Relaxed point defects in AgZnInTe3 (Cm)

Each is one defect in a periodic cell, named by the atoms that it adds and removes. Nearby atoms may have rearranged, and its site needn't be the most stable one. Unless it was free, the lattice is the bulk crystal's, which may come from another functional.

Te in place of one In atom (Ag8In7Te25Zn8, charge +1), loosely relaxed in r2SCAN+rVV10:
48
Lattice="2.729 8.8944 -5.753 2.729 -8.8944 -5.753 -12.095 0 -5.7173" pbc="T T T"
Zn -2.547 -0.002 -15.28
In -5.903 -2.208 -13.484
In -5.903 2.201 -13.48
Te -6.555 -4.437 -11.86
Te -6.555 4.432 -11.858
Te -6.576 -0.005 -11.841
Te 0.738 -2.416 -11.74
Te 0.745 2.407 -11.74
Ag -9.284 -4.464 -11.461
Ag -1.998 -2.246 -11.492
Ag -9.318 -0.004 -11.501
Ag -1.993 2.249 -11.497
Ag -9.285 4.462 -11.467
Te -2.708 -4.473 -10.056
Te -2.693 0.002 -10.081
Te -2.707 4.472 -10.058
Zn -5.258 -4.446 -9.537
Zn 2.203 -2.233 -9.523
Zn -5.233 -0.002 -9.545
Zn 2.205 2.223 -9.519
Zn -5.256 4.442 -9.537
Te -5.878 -6.67 -8.232
Te 1.556 -4.443 -8.203
Te -5.868 -2.215 -8.223
Te 1.551 -0.005 -8.244
Te -5.864 2.211 -8.221
Te 1.55 4.436 -8.206
Te -5.877 6.667 -8.231
In -1.201 -4.414 -7.755
In -1.197 -0.005 -7.767
In -1.207 4.404 -7.751
In -8.622 -2.235 -7.729
In -8.617 2.23 -7.728
Te -1.887 -2.209 -6.129
Te -9.298 -0.002 -6.103
Te -1.883 2.198 -6.123
Ag -4.628 -2.254 -5.776
Ag -4.624 2.257 -5.773
Te 2 -6.683 -4.35
Te 2.013 -2.226 -4.355
Te -5.406 0 -4.379
Te 2.024 2.221 -4.357
Te 1.998 6.678 -4.354
Zn -0.521 -2.325 -3.864
Zn -0.508 2.317 -3.861
Te -1.028 -0.002 -2.618
Te -3.892 -0.005 -1.954
Ag 0.024 -0.002 -0.061

Ag in place of one Te atom (Ag9In8Te23Zn8, charge +1), relaxed in r2SCAN+rVV10:
48
Lattice="2.729 8.8944 -5.753 2.729 -8.8944 -5.753 -12.095 0 -5.7173" pbc="T T T"
Zn -2.698 -0.002 -15.184
In -5.892 -2.215 -13.5
In -5.887 2.212 -13.495
Te 0.848 -2.151 -11.938
Te -6.574 -0.002 -11.858
Te 0.85 2.143 -11.931
Te -6.561 -4.418 -11.827
Te -6.556 4.414 -11.822
Ag -9.322 -4.382 -11.535
Ag -9.324 -0.003 -11.463
Ag 5.434 -0.003 -11.47
Ag -9.316 4.38 -11.532
Ag -1.862 -2.292 -11.421
Ag -1.862 2.281 -11.42
Te -2.661 -0.005 -10.09
Te -2.676 -4.523 -10.012
Te -2.67 4.517 -10.012
Zn 2.184 -2.19 -9.621
Zn -5.202 0 -9.582
Zn 2.198 2.181 -9.618
Zn -5.228 -4.439 -9.527
Zn -5.22 4.434 -9.522
Te 1.544 -4.417 -8.281
Te 1.555 4.411 -8.282
Te -5.819 -6.646 -8.155
Te -5.872 -2.182 -8.2
Te 1.587 -0.004 -8.238
Te -5.87 2.18 -8.197
Te -5.822 6.641 -8.153
In -1.169 -0.002 -7.772
In -1.184 -4.473 -7.669
In -8.636 -2.249 -7.699
In -8.635 2.245 -7.7
In -1.174 4.467 -7.673
Te -1.826 -2.194 -6.084
Te -9.264 -0.001 -6.065
Te -1.823 2.19 -6.086
Ag -4.539 -2.358 -5.846
Ag -4.533 2.355 -5.845
Ag -5.623 0 -4.636
Te 2.029 -6.619 -4.372
Te 2.018 6.615 -4.372
Te 1.987 -2.214 -4.302
Te 1.987 2.209 -4.304
Zn -0.551 -2.178 -3.724
Zn -0.551 2.173 -3.723
Te -1.318 -0.003 -2.458
In -4.188 -0.001 -2.358

Ag in place of one Te atom (Ag9In8Te23Zn8, charge +3), loosely relaxed in r2SCAN+rVV10:
48
Lattice="2.729 8.8944 -5.753 2.729 -8.8944 -5.753 -12.095 0 -5.7173" pbc="T T T"
Ag -6.376 0 -16.632
Zn -2.551 0 -15.286
In -5.911 -2.205 -13.457
In -5.907 2.201 -13.454
In 0.688 0 -13.26
Te -6.53 -4.402 -11.79
Te 0.835 -2.322 -11.805
Te -6.619 -0.002 -11.842
Te 0.846 2.322 -11.799
Te -6.53 4.397 -11.787
Ag -9.205 -4.649 -11.667
Ag -9.206 4.635 -11.655
Ag -1.915 -2.184 -11.537
Ag -9.351 -0.008 -11.469
Ag -1.903 2.183 -11.538
Te -2.776 -4.394 -10.135
Te -10.008 -2.418 -10.092
Te -2.698 0.002 -10.078
Te -10.016 2.403 -10.092
Te -2.775 4.392 -10.138
Zn -5.242 0.001 -9.586
Zn 2.159 -2.139 -9.49
Zn 2.164 2.152 -9.478
Zn -5.267 -4.449 -9.448
Zn -5.264 4.446 -9.447
Ag -10.399 -0.009 -8.836
Te -5.9 -6.694 -8.223
Te 1.449 -4.345 -8.209
Te -5.851 -2.19 -8.216
Te 1.502 0.003 -8.171
Te -5.852 2.19 -8.215
Te 1.448 4.355 -8.202
Te -5.902 6.693 -8.225
In -1.333 -4.412 -7.831
In -1.335 4.412 -7.832
In -8.559 -2.339 -7.657
In -1.249 -0.001 -7.75
In -8.56 2.335 -7.661
Te -9.324 -0.001 -6.158
Te -1.986 -2.214 -6.114
Te -1.989 2.214 -6.117
Ag -4.734 -2.272 -5.717
Ag -4.736 2.27 -5.713
Te -5.464 -0.001 -4.37
Te 1.948 -6.594 -4.308
Te 1.944 6.592 -4.312
Zn -0.414 -2.856 -4.173
Zn -0.419 2.862 -4.178

Ag in place of one Te atom (Ag9In8Te23Zn8, charge -1), relaxed in r2SCAN+rVV10:
48
Lattice="2.729 8.8944 -5.753 2.729 -8.8944 -5.753 -12.095 0 -5.7173" pbc="T T T"
Ag -6.635 0.019 -17.189
Te -7.242 -2.245 -15.728
Te -7.194 2.205 -15.601
Zn -2.522 0.001 -15.213
In -6.15 -2.007 -13.083
In -6.025 1.965 -12.952
Te -6.515 -4.607 -11.899
Te -6.495 4.594 -11.888
Ag -1.899 -2.245 -11.589
Ag -1.87 2.271 -11.582
Ag -9.23 4.54 -11.57
Ag -9.247 -4.603 -11.516
Ag -6.833 -0.056 -11.396
Te -2.689 -4.448 -10.108
Te -10.001 -2.319 -10.117
Te -2.573 0.016 -10.133
Te -9.981 2.29 -10.121
Te -2.698 4.479 -10.127
Zn 2.31 -2.26 -9.67
Zn 2.343 2.241 -9.662
Zn -5.258 -4.598 -9.584
Zn -5.262 4.633 -9.562
Zn -5.034 0.063 -9.38
Te -5.831 -2.227 -8.361
Te 1.6 -0.008 -8.383
Te 1.617 -4.457 -8.276
Te -5.813 2.297 -8.284
Te 1.603 4.447 -8.305
Te -5.993 -6.699 -8.189
Te -6.044 6.723 -8.183
In -1.148 -4.471 -7.818
In -1.14 0.003 -7.769
In -1.157 4.481 -7.835
In -8.572 -2.146 -7.742
In -8.561 2.136 -7.736
Te -1.831 -6.674 -6.158
Te -1.844 -2.237 -6.164
Te -1.834 2.25 -6.169
Te -1.86 6.67 -6.166
Te -9.295 -0.005 -6.093
Ag -4.624 -2.208 -5.844
Ag 2.399 -0.018 -5.77
Ag -4.6 2.225 -5.78
Te -5.431 -0.003 -4.363
Zn -0.475 -2.212 -3.86
Zn -0.462 2.222 -3.868
Te -1.11 0.009 -2.512
In -3.893 -0.002 -2.063

Ag in place of one Te atom (Ag9In8Te23Zn8, charge -3), relaxed in r2SCAN+rVV10:
48
Lattice="2.729 8.8944 -5.753 2.729 -8.8944 -5.753 -12.095 0 -5.7173" pbc="T T T"
Ag -6.603 0.003 -17.112
Zn -2.505 -0.002 -15.205
In -5.936 -2.118 -13.098
In -5.928 2.133 -13.098
Ag -7.601 0.012 -12.693
Te 0.873 -2.192 -11.77
Te 0.875 2.188 -11.768
Te -6.474 -4.55 -11.75
Te -6.472 4.559 -11.745
Ag -9.212 -4.446 -11.566
Ag -9.211 4.456 -11.558
Ag -1.912 -2.157 -11.412
Zn -5.425 0.007 -11.397
Ag -1.908 2.155 -11.408
Te -3.158 0 -10.227
Te -9.889 -6.575 -9.957
Te -2.646 -4.477 -10.014
Te -2.648 4.475 -10.011
Te -9.895 6.585 -9.957
Te -10.094 -2.395 -9.899
Te -10.092 2.398 -9.9
Zn 2.383 -2.188 -9.533
Zn 2.387 2.203 -9.532
Zn -5.214 -4.437 -9.391
Zn -5.214 4.433 -9.382
Te -5.823 -2.096 -8.368
Te -5.825 2.09 -8.369
Te -5.882 -6.661 -8.157
Te 1.519 -4.396 -8.22
In -1.059 -0.011 -8.247
Te 1.521 4.403 -8.215
Te -5.888 6.661 -8.158
Te 1.951 0.005 -8.059
In -1.242 -4.406 -7.621
In -8.459 -2.218 -7.634
In -8.462 2.224 -7.633
In -1.239 4.402 -7.623
Te -1.854 -2.125 -6.104
Te -9.274 0.002 -6.062
Te -1.848 2.116 -6.111
Ag -4.655 -2.236 -5.856
Ag -4.647 2.233 -5.858
Ag 2.22 0.001 -5.299
Te -5.408 0.001 -4.317
Zn -0.596 -2.262 -3.788
Zn -0.596 2.268 -3.792
Te -1.155 0.002 -2.42
In -3.933 -0.003 -1.975

Ag in place of one Te atom (Ag9In8Te23Zn8, charge +2, atomic moments summing to 0.6 μB), loosely relaxed in r2SCAN+rVV10:
48
Lattice="2.729 8.8944 -5.753 2.729 -8.8944 -5.753 -12.095 0 -5.7173" pbc="T T T"
Ag -6.39 0.004 -16.709
In -5.885 -2.203 -13.461
In -5.884 2.194 -13.461
In -0.28 0.002 -13.024
Te -6.502 -4.407 -11.802
Te -6.599 -0.004 -11.825
Te -6.501 4.4 -11.805
Ag -9.176 -4.67 -11.61
Ag -1.768 -2.149 -11.58
Ag -1.771 2.15 -11.581
Ag -9.171 4.674 -11.606
Ag -9.351 -0.004 -11.493
Te -2.717 -4.334 -10.136
Te -2.72 4.333 -10.135
Te 4.668 -2.266 -10.038
Te -2.673 0 -10.039
Te 4.668 2.271 -10.036
Zn -5.223 0 -9.561
Zn -5.212 -4.442 -9.469
Zn 2.116 -2.195 -9.497
Zn 2.117 2.199 -9.491
Zn -5.215 4.441 -9.468
Ag -10.438 0.001 -8.859
Te -5.879 -6.693 -8.259
Te -5.88 6.692 -8.257
Te 1.471 -4.36 -8.159
Te -5.842 -2.203 -8.212
Te 1.511 0 -8.204
Te -5.841 2.202 -8.211
Te 1.467 4.36 -8.15
In -1.325 -4.415 -7.786
In -1.328 4.41 -7.783
In -8.557 -2.349 -7.707
In -1.222 -0.001 -7.703
In -8.557 2.339 -7.703
Te -9.34 -0.006 -6.212
Te -1.707 -6.595 -6.111
Te -2.015 -2.204 -6.102
Te -2.014 2.2 -6.098
Te -1.706 6.596 -6.118
Ag -4.775 -2.273 -5.678
Ag -4.775 2.27 -5.677
Te 2.052 -2.411 -4.398
Te 2.062 2.409 -4.4
Te -5.395 -0.002 -4.314
Zn -0.452 -2.904 -4.187
Zn -0.441 2.903 -4.192
Zn -7.943 -0.002 -3.902

Ag in place of one Te atom (Ag9In8Te23Zn8, charge -2, atomic moments summing to 0.5 μB), relaxed in r2SCAN+rVV10:
48
Lattice="2.729 8.8944 -5.753 2.729 -8.8944 -5.753 -12.095 0 -5.7173" pbc="T T T"
Zn -2.537 -0.001 -15.207
Te -3.348 -2.165 -13.94
In -6.235 -1.948 -13.171
In -6.134 1.922 -13.084
Te -6.467 -4.544 -11.889
Te 0.84 -2.222 -11.92
Te 0.867 2.218 -11.911
Te -6.451 4.544 -11.879
Ag -9.195 -4.511 -11.581
Ag -1.936 -2.226 -11.583
Ag -1.909 2.249 -11.575
Ag -9.18 4.473 -11.611
Ag -6.922 -0.037 -11.481
Ag -9.323 -8.888 -11.446
Te -2.694 -4.437 -10.075
Te -9.971 -2.319 -10.051
Te -2.646 0.013 -10.116
Te -9.958 2.3 -10.058
Te -2.702 4.46 -10.08
Te -9.983 6.602 -10.085
Te -9.94 -6.629 -10.007
Zn 2.313 -2.237 -9.693
Zn 2.346 2.223 -9.688
Zn -5.206 0.056 -9.638
Zn -5.279 -4.559 -9.523
Zn -5.283 4.597 -9.506
Te 1.608 -4.43 -8.298
Te -5.75 -2.238 -8.262
Te 1.661 -0.006 -8.347
Te 1.6 4.416 -8.312
Te -6.029 -6.707 -8.194
Te -5.747 2.288 -8.22
In -1.154 -4.453 -7.79
In -1.117 0 -7.829
In -1.16 4.453 -7.795
In -8.48 -2.181 -7.691
In -8.483 2.177 -7.686
Te -1.806 -2.215 -6.139
Te -9.265 -0.004 -6.098
Te -1.803 2.215 -6.137
Ag -4.578 -2.232 -5.759
Ag 2.342 -0.014 -5.707
Ag -4.569 2.24 -5.721
Te -5.432 -0.004 -4.348
Zn -0.451 -2.229 -3.833
Zn -0.441 2.226 -3.839
Te -1.113 0.001 -2.506
In -3.899 -0.003 -2.054

Ag in place of one Te atom (Ag9In8Te23Zn8, charge -4, atomic moments summing to 0.5 μB), relaxed in r2SCAN+rVV10:
48
Lattice="2.729 8.8944 -5.753 2.729 -8.8944 -5.753 -12.095 0 -5.7173" pbc="T T T"
Ag -6.63 0.001 -17.181
In -5.881 -1.786 -13.135
In -5.887 1.788 -13.136
Ag -7.618 -0.001 -12.141
Te -6.442 -4.38 -11.867
Te -6.437 4.382 -11.864
Te 0.894 -2.172 -11.753
Te 0.893 2.172 -11.754
Ag -9.176 -4.455 -11.655
Ag -9.17 4.463 -11.654
Ag -1.91 -2.133 -11.462
Ag -1.91 2.132 -11.463
Zn -5.816 0.015 -10.408
Te -3.218 0.001 -10.274
Te -9.852 -6.573 -10.032
Te -2.656 -4.446 -10.033
Te -2.646 4.448 -10.035
Te -9.852 6.576 -10.03
Zn -5.26 -4.446 -9.505
Zn 2.466 -2.118 -9.51
Zn 2.465 2.119 -9.512
Zn -5.246 4.448 -9.506
In -0.916 -0.004 -8.488
Te 1.492 -4.376 -8.28
Te -5.867 -2.148 -8.32
Te -5.866 2.152 -8.32
Te 1.497 4.377 -8.278
Te -5.838 -6.67 -8.229
Te -5.833 6.668 -8.229
Te 2.126 0.001 -7.911
In -1.254 -4.413 -7.631
In -8.537 -2.275 -7.615
In -8.54 2.277 -7.614
In -1.248 4.415 -7.631
Te -1.828 -2.08 -6.202
Te -1.828 2.081 -6.205
Te -9.277 0 -6.094
Ag -4.6 -2.26 -5.839
Ag -4.598 2.267 -5.837
Ag 2.125 0.005 -5.013
Te -5.354 0.003 -4.362
Te 1.958 -2.487 -4.187
Te 1.955 2.496 -4.186
Zn -0.645 -2.285 -3.855
Zn -0.647 2.284 -3.855
Zn -7.907 0 -3.755
Te -1.168 -0.001 -2.497
In -3.933 0 -1.984

Ag in place of one Zn atom (Ag9In8Te24Zn7, charge -1), relaxed in r2SCAN+rVV10:
48
Lattice="2.729 8.8944 -5.753 2.729 -8.8944 -5.753 -12.095 0 -5.7173" pbc="T T T"
Ag -2.541 -0.015 -15.259
In -5.876 -2.278 -13.445
In -5.871 2.273 -13.446
Te 0.846 -2.199 -11.868
Te -6.559 -0.002 -11.868
Te 0.845 2.195 -11.865
Te -6.59 -4.499 -11.837
Te -6.591 4.492 -11.838
Ag -9.335 -4.498 -11.511
Ag -1.904 -2.254 -11.464
Ag -9.302 0 -11.486
Ag -1.907 2.264 -11.472
Ag -9.336 4.5 -11.513
Te 4.724 -2.212 -10.059
Te -2.69 0.004 -10.089
Te 4.723 2.214 -10.057
Te -2.702 -4.47 -10.048
Te -2.707 4.473 -10.05
Zn 2.176 -2.223 -9.564
Zn -5.246 -0.004 -9.553
Zn 2.175 2.221 -9.561
Zn -5.262 -4.443 -9.514
Zn -5.268 4.432 -9.512
Te 1.543 -4.465 -8.266
Te 1.54 4.465 -8.266
Te -5.882 -6.591 -8.161
Te -5.88 -2.207 -8.228
Te 1.537 -0.002 -8.235
Te -5.88 2.197 -8.225
Te -5.885 6.575 -8.152
In -8.644 -2.193 -7.75
In -1.221 -0.002 -7.759
In -8.644 2.186 -7.75
In -1.207 -4.479 -7.737
In -1.21 4.473 -7.74
Te -9.343 -0.004 -6.159
Te -1.871 -2.237 -6.131
Te -1.872 2.233 -6.132
Ag -4.616 -2.23 -5.77
Ag -4.617 2.234 -5.765
Ag -12.06 0.002 -5.715
Te 2.01 -2.251 -4.391
Te -5.346 0 -4.367
Te 2.01 2.252 -4.392
Zn -0.526 -2.208 -3.828
Zn -0.526 2.21 -3.83
Te -1.146 0.002 -2.487
In -3.918 -0.002 -2.059

Ag in place of one In atom (Ag9In7Te24Zn8, charge -2), relaxed in r2SCAN+rVV10:
48
Lattice="2.729 8.8944 -5.753 2.729 -8.8944 -5.753 -12.095 0 -5.7173" pbc="T T T"
In -5.887 -2.237 -13.498
In -5.886 2.231 -13.499
Te -6.552 -4.472 -11.851
Te 0.836 -2.176 -11.874
Te -6.567 -0.003 -11.857
Te 0.834 2.168 -11.871
Te -6.553 4.464 -11.851
Ag -9.314 -4.508 -11.498
Ag -1.882 -2.256 -11.487
Ag -9.335 -0.001 -11.506
Ag -1.887 2.259 -11.491
Ag -9.316 4.505 -11.5
Te 4.68 -2.199 -10.072
Te -2.675 0 -10.078
Te 4.68 2.196 -10.072
Te -2.661 -4.467 -10.043
Te -2.665 4.467 -10.043
Zn 2.088 -2.285 -9.595
Zn 2.089 2.281 -9.594
Zn -5.202 -4.489 -9.534
Zn -5.216 -0.003 -9.549
Zn -5.205 4.482 -9.533
Te 1.528 -0.001 -8.263
Te -5.861 -6.705 -8.22
Te 1.532 -4.502 -8.239
Te -5.867 -2.242 -8.249
Te -5.864 2.234 -8.246
Te 1.528 4.497 -8.241
Te -5.859 6.703 -8.221
In -8.624 -2.207 -7.751
In -1.225 -4.524 -7.66
In -1.219 -0.004 -7.719
In -8.62 2.199 -7.748
In -1.229 4.513 -7.659
Te -1.888 -2.231 -6.109
Te -9.322 -0.004 -6.107
Te -1.889 2.221 -6.105
Ag -4.662 -2.186 -5.759
Ag -4.665 2.183 -5.754
Te 2.015 -2.255 -4.378
Te 2.018 2.251 -4.374
Te -5.343 -0.003 -4.279
Zn -7.839 -0.002 -3.876
Zn -0.536 -2.127 -3.779
Zn -0.532 2.122 -3.776
Te -1.241 -0.003 -2.482
Ag -3.933 -0.002 -1.948
Ag 0.019 -0.001 -0.062

Ag in place of one In atom (Ag9In7Te24Zn8, charge -1, atomic moments summing to 0.7 μB), relaxed in r2SCAN+rVV10:
48
Lattice="2.729 8.8944 -5.753 2.729 -8.8944 -5.753 -12.095 0 -5.7173" pbc="T T T"
In -5.893 -2.231 -13.507
In -5.892 2.224 -13.504
Te -6.559 -4.461 -11.861
Te 0.826 -2.176 -11.857
Te -6.576 -0.004 -11.867
Te -6.557 4.453 -11.857
Te 0.831 2.177 -11.85
Ag -9.313 -4.5 -11.494
Ag -1.892 -2.271 -11.475
Ag -9.334 -0.004 -11.499
Ag -1.892 2.269 -11.479
Ag -9.313 4.499 -11.492
Te 4.686 -2.2 -10.085
Te -2.685 -0.001 -10.081
Te 4.687 2.201 -10.083
Te -2.659 -4.517 -10.042
Te -2.659 4.513 -10.047
Zn 2.106 -2.276 -9.58
Zn -5.233 -0.006 -9.569
Zn 2.109 2.275 -9.573
Zn -5.216 -4.492 -9.549
Zn -5.215 4.47 -9.545
Te -5.869 -2.24 -8.259
Te 1.539 -0.003 -8.257
Te -5.856 -6.702 -8.217
Te 1.546 -4.497 -8.242
Te -5.868 2.222 -8.249
Te 1.547 4.498 -8.239
Te -5.855 6.686 -8.218
In -8.633 -2.215 -7.751
In -8.633 2.207 -7.752
In -1.199 -4.527 -7.656
In -1.206 -0.002 -7.732
In -1.201 4.526 -7.659
Te -1.88 -2.228 -6.113
Te -9.328 -0.003 -6.118
Te -1.876 2.226 -6.115
Ag -4.655 -2.164 -5.779
Ag -4.647 2.165 -5.773
Te 2.013 -2.251 -4.376
Te 2.014 2.246 -4.378
Te -5.348 -0.002 -4.241
Zn -7.883 -0.009 -3.871
Zn -0.531 -2.126 -3.774
Zn -0.529 2.125 -3.774
Te -1.253 0 -2.484
Ag -3.95 0.004 -1.916
Ag 0.014 0.002 -0.06

Zn in place of one Te atom (Ag8In8Te23Zn9, charge +2), relaxed in r2SCAN+rVV10:
48
Lattice="2.729 8.8944 -5.753 2.729 -8.8944 -5.753 -12.095 0 -5.7173" pbc="T T T"
Ag -6.603 -0.002 -17.112
Zn -3.173 -0.002 -15.219
In -5.965 -2.24 -13.459
In -5.964 2.233 -13.46
Te 0.786 -2.188 -11.915
Te 0.788 2.18 -11.911
Te -6.624 -4.444 -11.817
Te -6.612 -0.002 -11.848
Te -6.625 4.437 -11.818
Ag -9.351 -0.003 -11.486
Ag -1.947 -2.285 -11.439
Ag -1.946 2.274 -11.441
Te -2.708 -0.004 -10.096
Te -2.719 -4.542 -10.035
Te -2.719 4.535 -10.042
Zn 2.166 -2.192 -9.6
Zn -5.246 0.001 -9.58
Zn 2.168 2.184 -9.595
Zn -5.278 -4.447 -9.544
Zn -5.278 4.446 -9.546
Te 1.518 -4.414 -8.275
Te 1.518 4.409 -8.275
Te -5.9 -6.651 -8.173
Te -5.88 -2.192 -8.209
Te 1.556 -0.006 -8.249
Te -5.878 2.191 -8.208
Te -5.901 6.647 -8.172
In -1.188 -0.003 -7.807
In -1.213 -4.472 -7.712
In -8.637 -2.289 -7.72
In -8.636 2.282 -7.718
In -1.213 4.467 -7.719
Te -9.323 -0.003 -6.183
Te -1.804 -2.184 -6.08
Te -1.803 2.181 -6.084
Ag -4.506 -2.366 -5.875
Ag -4.506 2.365 -5.874
Ag 2.719 -4.418 -5.808
Ag 2.719 4.416 -5.807
Zn -4.352 0.001 -4.694
Te 1.981 -6.63 -4.353
Te 1.98 6.627 -4.352
Te 2 -2.224 -4.329
Te 2.004 2.219 -4.33
Zn -0.515 -2.232 -3.719
Zn -0.511 2.229 -3.724
Te -1.107 0 -2.422
In -3.868 -0.004 -2.024

Zn in place of one Te atom (Ag8In8Te23Zn9, charge -2), relaxed in r2SCAN+rVV10:
48
Lattice="2.729 8.8944 -5.753 2.729 -8.8944 -5.753 -12.095 0 -5.7173" pbc="T T T"
Zn -1.971 -0.016 -14.476
Te -3.192 -2.308 -13.764
Te -3.189 2.282 -13.777
In -5.953 -2.282 -13.412
In -5.948 2.274 -13.413
Te 0.851 -2.048 -11.897
Te 0.857 2.077 -11.878
Te -6.587 -4.559 -11.81
Te -6.577 -0.003 -11.809
Te -6.585 4.549 -11.808
Ag -9.336 0 -11.466
Ag -1.828 -2.505 -11.312
Ag -1.835 2.491 -11.323
Te -2.589 -4.907 -10.09
Te -2.613 -0.004 -10.137
Te -2.596 4.892 -10.096
Te 4.706 -2.155 -10.047
Te 4.706 2.172 -10.047
Zn 2.105 -2.267 -9.615
Zn 2.11 2.28 -9.597
Zn -5.125 -4.565 -9.547
Zn -5.155 -0.001 -9.548
Zn -5.129 4.543 -9.539
Te 1.525 -4.495 -8.259
Te -5.769 -2.277 -8.264
Te 1.524 4.512 -8.252
Te 1.579 0.002 -8.247
Te -5.775 2.26 -8.247
In -8.57 -2.204 -7.803
In -1.164 0.008 -7.776
In -8.579 2.193 -7.804
In -1.235 -4.595 -7.653
In -1.238 4.615 -7.659
Te -1.838 -2.223 -6.155
Te -1.845 2.243 -6.162
Te -9.249 -0.005 -6.143
Ag 2.736 -4.533 -5.782
Ag -4.511 -1.462 -5.77
Ag -12.031 0.01 -5.843
Ag -4.504 1.412 -5.766
Ag 2.737 4.548 -5.774
Zn -6.562 -0.031 -5.199
Te 1.995 -2.267 -4.383
Te 1.998 2.272 -4.391
Zn -0.545 2.103 -3.756
Zn -0.546 -2.079 -3.744
In -4.526 0.045 -3.051
Te -1.38 0.015 -2.442

Zn in place of one Te atom (Ag8In8Te23Zn9, charge -4), relaxed in r2SCAN+rVV10:
48
Lattice="2.729 8.8944 -5.753 2.729 -8.8944 -5.753 -12.095 0 -5.7173" pbc="T T T"
Ag -6.629 -0.002 -17.213
In -5.923 -1.901 -13.49
In -5.928 1.903 -13.492
Te -6.563 -4.286 -11.895
Te -6.559 4.289 -11.892
Zn -6.031 0.002 -11.845
Te 0.815 -2.168 -11.75
Te 0.812 2.169 -11.748
Ag -9.308 -4.264 -11.532
Ag -2.011 -2.043 -11.539
Ag -2.011 2.045 -11.542
Ag -9.304 4.264 -11.53
Ag -8.44 0.003 -11.034
Te -3.605 0.002 -10.499
Te -2.606 -4.347 -10.023
Te -2.602 4.348 -10.021
Zn -5.207 -4.383 -9.621
Zn -5.202 4.383 -9.617
Zn -6.249 -0.001 -9.474
Zn 2.327 -2.049 -9.431
Zn 2.328 2.049 -9.431
In -1.082 -0.007 -8.701
Te -5.824 -6.599 -8.362
Te -5.819 6.601 -8.361
Te 1.515 -4.409 -8.277
Te 1.521 4.411 -8.277
Te -5.937 -2.285 -8.076
Te -5.938 2.285 -8.077
Te 1.973 0 -7.828
In -1.233 -4.42 -7.598
In -8.7 -2.34 -7.62
In -8.7 2.339 -7.619
In -1.226 4.42 -7.598
Te -1.797 -2.063 -6.226
Te -1.794 2.061 -6.229
Te -9.3 -0.001 -6.1
Ag -4.506 -2.3 -5.673
Ag -4.503 2.304 -5.679
Te 2.062 -6.548 -4.453
Te 2.062 6.547 -4.449
Te 1.988 -2.114 -4.281
Te -5.339 0.003 -4.332
Te 1.985 2.117 -4.279
Zn -0.601 -2.248 -3.876
Zn -0.605 2.253 -3.876
Zn -7.912 0.001 -3.795
Te -1.212 0.002 -2.502
In -3.954 0 -1.942

Zn in place of one Te atom (Ag8In8Te23Zn9, charge +1, atomic moments summing to 0.6 μB), loosely relaxed in r2SCAN+rVV10:
48
Lattice="2.729 8.8944 -5.753 2.729 -8.8944 -5.753 -12.095 0 -5.7173" pbc="T T T"
Ag -6.551 -0.003 -17.147
Zn -3.073 -0.004 -15.216
In -5.924 -2.236 -13.46
In -5.92 2.225 -13.46
Te 0.834 -2.179 -11.868
Te 0.833 2.178 -11.862
Te -6.593 -4.461 -11.835
Te -6.59 -0.004 -11.846
Te -6.59 4.451 -11.838
Ag -9.333 -0.002 -11.487
Ag -9.341 4.43 -11.513
Ag -1.883 -2.318 -11.388
Ag -1.885 2.313 -11.386
Te -2.676 -0.004 -10.092
Te -2.687 -4.596 -10.027
Te -2.685 4.593 -10.028
Zn -5.242 -4.493 -9.565
Zn 2.177 -2.213 -9.57
Zn -5.216 0 -9.584
Zn 2.178 2.209 -9.565
Zn -5.24 4.483 -9.568
Te 1.533 -4.444 -8.265
Te -5.868 -2.231 -8.272
Te -5.867 2.225 -8.269
Te 1.537 4.442 -8.26
Te 1.551 -0.005 -8.24
Te -5.849 -6.667 -8.141
Te -5.851 6.657 -8.143
In -8.614 -2.279 -7.754
In -1.196 -0.001 -7.769
In -8.613 2.271 -7.752
In -1.197 -4.49 -7.679
In -1.193 4.489 -7.682
Te -9.249 -0.004 -6.164
Te -1.835 -2.204 -6.093
Te -1.83 2.203 -6.094
Ag -4.559 -2.288 -5.895
Ag -4.554 2.287 -5.893
Ag 2.748 -4.434 -5.801
Zn -5.018 -0.001 -4.725
Te 2.007 -6.65 -4.333
Te 1.987 -2.225 -4.341
Te 1.99 2.219 -4.339
Te 2.004 6.645 -4.335
Zn -0.544 -2.175 -3.729
Zn -0.542 2.172 -3.729
Te -1.201 -0.001 -2.394
In -4.059 0.002 -2.181

Zn in place of one Te atom (Ag8In8Te23Zn9, charge -1, atomic moments summing to 0.6 μB), relaxed in r2SCAN+rVV10:
48
Lattice="2.729 8.8944 -5.753 2.729 -8.8944 -5.753 -12.095 0 -5.7173" pbc="T T T"
Zn -1.941 -0.007 -14.401
In -5.901 -2.234 -13.46
In -5.895 2.232 -13.452
Te 0.873 -2.106 -11.874
Te 0.874 2.123 -11.862
Te -6.554 -4.503 -11.847
Te -6.568 -0.001 -11.823
Te -6.552 4.5 -11.841
Ag -9.316 -4.476 -11.508
Ag -9.332 0 -11.458
Ag -9.314 4.479 -11.506
Ag -1.817 -2.47 -11.318
Ag -1.822 2.463 -11.317
Te -2.574 -4.865 -10.102
Te 4.74 -2.199 -10.086
Te -2.614 -0.003 -10.144
Te 4.743 2.207 -10.076
Te -2.578 4.86 -10.103
Zn -5.105 -4.511 -9.585
Zn 2.153 -2.267 -9.589
Zn -5.155 -0.001 -9.553
Zn 2.157 2.273 -9.581
Zn -5.106 4.499 -9.576
Te -5.783 -2.261 -8.256
Te 1.519 -4.481 -8.247
Te 1.599 0.002 -8.247
Te -5.782 2.25 -8.242
Te 1.519 4.488 -8.242
Te -5.845 -6.593 -8.058
Te -5.848 6.583 -8.054
In -8.588 -2.212 -7.806
In -1.15 0.004 -7.792
In -8.588 2.205 -7.807
In -1.241 -4.552 -7.661
In -1.242 4.562 -7.661
Te -1.895 -2.199 -6.16
Te -1.899 2.207 -6.163
Te -9.252 -0.002 -6.121
Ag -4.574 -1.498 -5.715
Ag -4.57 1.474 -5.695
Zn -6.601 -0.013 -5.287
Te 1.951 -2.25 -4.367
Te 1.953 2.252 -4.37
Zn -0.606 -2.116 -3.766
Zn -0.605 2.121 -3.773
In -4.566 0.023 -2.765
Te -1.47 0.005 -2.495
Ag -0.034 0.009 -0.129
